Relaxed structures from a DFT study of CH3CH(CH3)NCHCH3 adsorbed on Al-terminated θ-CuAl2(001)

They can include metastable forms and reference structures, such as a clean host or a free molecule. Learned potentials proposed many of the starting structures, and made any amorphous part.

A slab (Al64C5Cu24H11N), relaxed in rev-vdW-DF2 with the first 48 atoms held:
105
Lattice="12.0884 0 0 0 12.0884 0 0 0 25" pbc="T T F"
Al 3.979 0.957 6
Al 10.023 0.957 6
Al 0.957 2.065 6
Al 7.001 2.065 6
Al 5.088 3.979 6
Al 11.132 3.979 6
Al 2.065 5.088 6
Al 8.11 5.088 6
Al 3.979 7.001 6
Al 10.023 7.001 6
Al 0.957 8.11 6
Al 7.001 8.11 6
Al 5.088 10.023 6
Al 11.132 10.023 6
Al 2.065 11.132 6
Al 8.11 11.132 6
Cu 0 0 7.218
Cu 6.044 0 7.218
Cu 3.022 3.022 7.218
Cu 9.066 3.022 7.218
Cu 0 6.044 7.218
Cu 6.044 6.044 7.218
Cu 3.022 9.066 7.218
Cu 9.066 9.066 7.218
Al 2.065 0.957 8.435
Al 8.11 0.957 8.435
Al 5.088 2.065 8.435
Al 11.132 2.065 8.435
Al 0.957 3.979 8.435
Al 7.001 3.979 8.435
Al 3.979 5.088 8.435
Al 10.023 5.088 8.435
Al 2.065 7.001 8.435
Al 8.11 7.001 8.435
Al 5.088 8.11 8.435
Al 11.132 8.11 8.435
Al 0.957 10.023 8.435
Al 7.001 10.023 8.435
Al 3.979 11.132 8.435
Al 10.023 11.132 8.435
Cu 0 0 9.653
Cu 6.044 0 9.653
Cu 3.022 3.022 9.653
Cu 9.066 3.022 9.653
Cu 0 6.044 9.653
Cu 6.044 6.044 9.653
Cu 3.022 9.066 9.653
Cu 9.066 9.066 9.653
Al 10.001 0.947 10.822
Al 0.964 2.072 10.825
Al 6.993 2.084 10.811
Al 5.108 3.97 10.812
Al 11.161 3.956 10.772
Al 2.071 5.092 10.823
Al 3.967 6.976 10.82
Al 9.986 6.97 10.846
Al 0.96 8.124 10.809
Al 6.985 8.133 10.774
Al 5.098 10.026 10.824
Al 11.147 10.029 10.807
Al 8.115 11.14 10.823
Al 2.086 11.152 10.803
Al 3.99 0.967 10.853
Al 8.09 5.074 10.904
Cu 6.032 0.01 12.132
Cu 12.075 0.02 12.117
Cu 3.034 3.01 12.132
Cu 9.059 3.02 12.107
Cu 6.045 6.034 12.113
Cu 12.062 6.06 12.14
Cu 9.083 9.049 12.139
Cu 3.039 9.051 12.117
Al 11.286 8.275 13.001
Al 2.085 0.918 13.11
Al 8.102 0.958 13.129
Al 11.155 2.116 13.1
Al 5.231 2.208 13.078
Al 0.936 3.966 13.115
Al 3.976 5.082 13.123
Al 10.028 5.051 13.066
Al 2.115 6.946 13.098
Al 8.02 7.077 13.134
Al 5.132 8.133 13.093
Al 6.983 10.005 13.106
Al 3.94 11.149 13.109
Al 9.97 11.189 13.097
Al 1.037 10.103 13.16
Al 7.081 4.048 13.359
N 8.925 5.939 14.495
H 10.627 7.066 14.933
C 7.951 4.9 15.001
H 8.531 4.083 15.473
C 9.791 6.625 15.525
H 8.64 8.48 15.529
H 6.387 6.302 15.614
H 10.949 4.822 15.949
C 6.917 5.414 16.001
H 6.156 4.635 16.177
C 9.12 7.794 16.246
C 10.435 5.634 16.49
H 9.885 8.373 16.788
H 7.34 5.676 16.984
H 8.365 7.467 16.971
H 11.185 6.155 17.104
H 9.696 5.183 17.168

A slab (Al64C5Cu24H11N), relaxed in rev-vdW-DF2 with the first 48 atoms held:
105
Lattice="12.0884 0 0 0 12.0884 0 0 0 25" pbc="T T F"
Al 3.979 0.957 6
Al 10.023 0.957 6
Al 0.957 2.065 6
Al 7.001 2.065 6
Al 5.088 3.979 6
Al 11.132 3.979 6
Al 2.065 5.088 6
Al 8.11 5.088 6
Al 3.979 7.001 6
Al 10.023 7.001 6
Al 0.957 8.11 6
Al 7.001 8.11 6
Al 5.088 10.023 6
Al 11.132 10.023 6
Al 2.065 11.132 6
Al 8.11 11.132 6
Cu 0 0 7.218
Cu 6.044 0 7.218
Cu 3.022 3.022 7.218
Cu 9.066 3.022 7.218
Cu 0 6.044 7.218
Cu 6.044 6.044 7.218
Cu 3.022 9.066 7.218
Cu 9.066 9.066 7.218
Al 2.065 0.957 8.435
Al 8.11 0.957 8.435
Al 5.088 2.065 8.435
Al 11.132 2.065 8.435
Al 0.957 3.979 8.435
Al 7.001 3.979 8.435
Al 3.979 5.088 8.435
Al 10.023 5.088 8.435
Al 2.065 7.001 8.435
Al 8.11 7.001 8.435
Al 5.088 8.11 8.435
Al 11.132 8.11 8.435
Al 0.957 10.023 8.435
Al 7.001 10.023 8.435
Al 3.979 11.132 8.435
Al 10.023 11.132 8.435
Cu 0 0 9.653
Cu 6.044 0 9.653
Cu 3.022 3.022 9.653
Cu 9.066 3.022 9.653
Cu 0 6.044 9.653
Cu 6.044 6.044 9.653
Cu 3.022 9.066 9.653
Cu 9.066 9.066 9.653
Al 3.956 0.945 10.819
Al 10.03 0.967 10.845
Al 0.945 2.091 10.813
Al 7 2.079 10.822
Al 5.104 3.97 10.784
Al 11.15 3.974 10.814
Al 8.119 5.094 10.82
Al 10.017 6.98 10.825
Al 0.945 8.129 10.788
Al 7.007 8.124 10.807
Al 5.103 10.025 10.805
Al 11.144 10.023 10.822
Al 2.071 11.138 10.814
Al 8.13 11.152 10.803
Al 2.057 5.075 10.914
Al 3.944 6.96 10.85
Cu 6.03 0.018 12.116
Cu 12.074 0.01 12.123
Cu 3.02 3.028 12.11
Cu 9.069 3.011 12.127
Cu 0.007 6.046 12.116
Cu 6.023 6.058 12.138
Cu 3.032 9.033 12.135
Cu 9.088 9.052 12.118
Al 5.244 8.262 12.988
Al 8.129 0.917 13.104
Al 2.058 0.952 13.11
Al 5.12 2.116 13.087
Al 11.247 2.186 13.077
Al 6.987 3.972 13.115
Al 10.032 5.072 13.13
Al 8.175 6.939 13.088
Al 2.039 7.006 13.138
Al 11.188 8.144 13.104
Al 0.949 10.015 13.108
Al 3.918 11.184 13.085
Al 9.986 11.15 13.106
Al 4.058 5.006 13.187
Al 7.075 10.097 13.154
Al 0.998 4.035 13.312
N 2.881 5.861 14.587
C 1.843 4.819 14.982
H 3.702 8.617 15.221
H 5.552 6.712 15.333
H 3.201 3.154 15.392
H 1.032 5.356 15.517
C 3.431 6.526 15.849
H 2.057 8.222 15.784
C 2.4 3.727 15.894
C 3.129 8.018 15.946
H 1.598 3.013 16.142
H 5.107 5.142 16.05
C 4.909 6.225 16.084
H 2.871 6.055 16.67
H 2.808 4.096 16.851
H 3.389 8.379 16.953
H 5.214 6.598 17.074

A slab (Al64C5Cu24H11N), relaxed in rev-vdW-DF2 with the first 48 atoms held:
105
Lattice="12.0884 0 0 0 12.0884 0 0 0 25" pbc="T T F"
Al 3.979 0.957 6
Al 10.023 0.957 6
Al 0.957 2.065 6
Al 7.001 2.065 6
Al 5.088 3.979 6
Al 11.132 3.979 6
Al 2.065 5.088 6
Al 8.11 5.088 6
Al 3.979 7.001 6
Al 10.023 7.001 6
Al 0.957 8.11 6
Al 7.001 8.11 6
Al 5.088 10.023 6
Al 11.132 10.023 6
Al 2.065 11.132 6
Al 8.11 11.132 6
Cu 0 0 7.218
Cu 6.044 0 7.218
Cu 3.022 3.022 7.218
Cu 9.066 3.022 7.218
Cu 0 6.044 7.218
Cu 6.044 6.044 7.218
Cu 3.022 9.066 7.218
Cu 9.066 9.066 7.218
Al 2.065 0.957 8.435
Al 8.11 0.957 8.435
Al 5.088 2.065 8.435
Al 11.132 2.065 8.435
Al 0.957 3.979 8.435
Al 7.001 3.979 8.435
Al 3.979 5.088 8.435
Al 10.023 5.088 8.435
Al 2.065 7.001 8.435
Al 8.11 7.001 8.435
Al 5.088 8.11 8.435
Al 11.132 8.11 8.435
Al 0.957 10.023 8.435
Al 7.001 10.023 8.435
Al 3.979 11.132 8.435
Al 10.023 11.132 8.435
Cu 0 0 9.653
Cu 6.044 0 9.653
Cu 3.022 3.022 9.653
Cu 9.066 3.022 9.653
Cu 0 6.044 9.653
Cu 6.044 6.044 9.653
Cu 3.022 9.066 9.653
Cu 9.066 9.066 9.653
Al 3.956 0.938 10.805
Al 10.021 0.94 10.808
Al 0.939 2.07 10.816
Al 6.99 2.071 10.822
Al 5.108 3.979 10.829
Al 11.132 3.972 10.784
Al 2.092 5.12 10.804
Al 3.985 7.006 10.829
Al 0.933 8.108 10.795
Al 6.968 8.133 10.79
Al 5.069 10.016 10.822
Al 11.135 10.003 10.784
Al 8.124 11.156 10.796
Al 8.164 5.104 10.859
Al 10.037 7.002 10.876
Al 2.055 11.122 10.871
Cu 6.04 -0.001 12.11
Cu 3.027 3.038 12.113
Cu 9.063 2.997 12.121
Cu 12.073 6.052 12.125
Cu 9.051 9.104 12.061
Cu 0.018 12.038 12.149
Cu 6.107 6.049 12.176
Cu 2.964 9.076 12.152
Al 2.111 0.942 13.113
Al 8.145 0.888 13.104
Al 5.067 2.047 13.128
Al 11.179 2.028 13.09
Al 0.969 3.944 13.064
Al 6.933 3.872 13.084
Al 3.96 5.139 13.11
Al 2.077 6.973 13.116
Al 8.196 7.017 13.051
Al 5.082 8.143 13.127
Al 0.679 9.75 13.069
Al 6.946 9.99 13.06
Al 10.014 11.119 13.12
Al 3.954 11.165 13.118
Al 10.367 4.693 13.315
Al 10.853 7.892 13.397
N 9.448 7.037 14.618
C 9.808 5.635 15.023
H 8.398 8.76 15.13
H 8.895 5.125 15.39
C 8.889 7.942 15.696
H 11.799 6.095 15.805
H 7.03 6.809 15.881
H 10.754 9.053 15.959
C 10.896 5.528 16.093
H 11.197 4.476 16.217
C 7.806 7.255 16.524
C 9.948 8.615 16.572
H 10.571 5.89 17.082
H 9.482 9.437 17.137
H 8.219 6.464 17.167
H 7.315 7.995 17.174
H 10.405 7.925 17.293
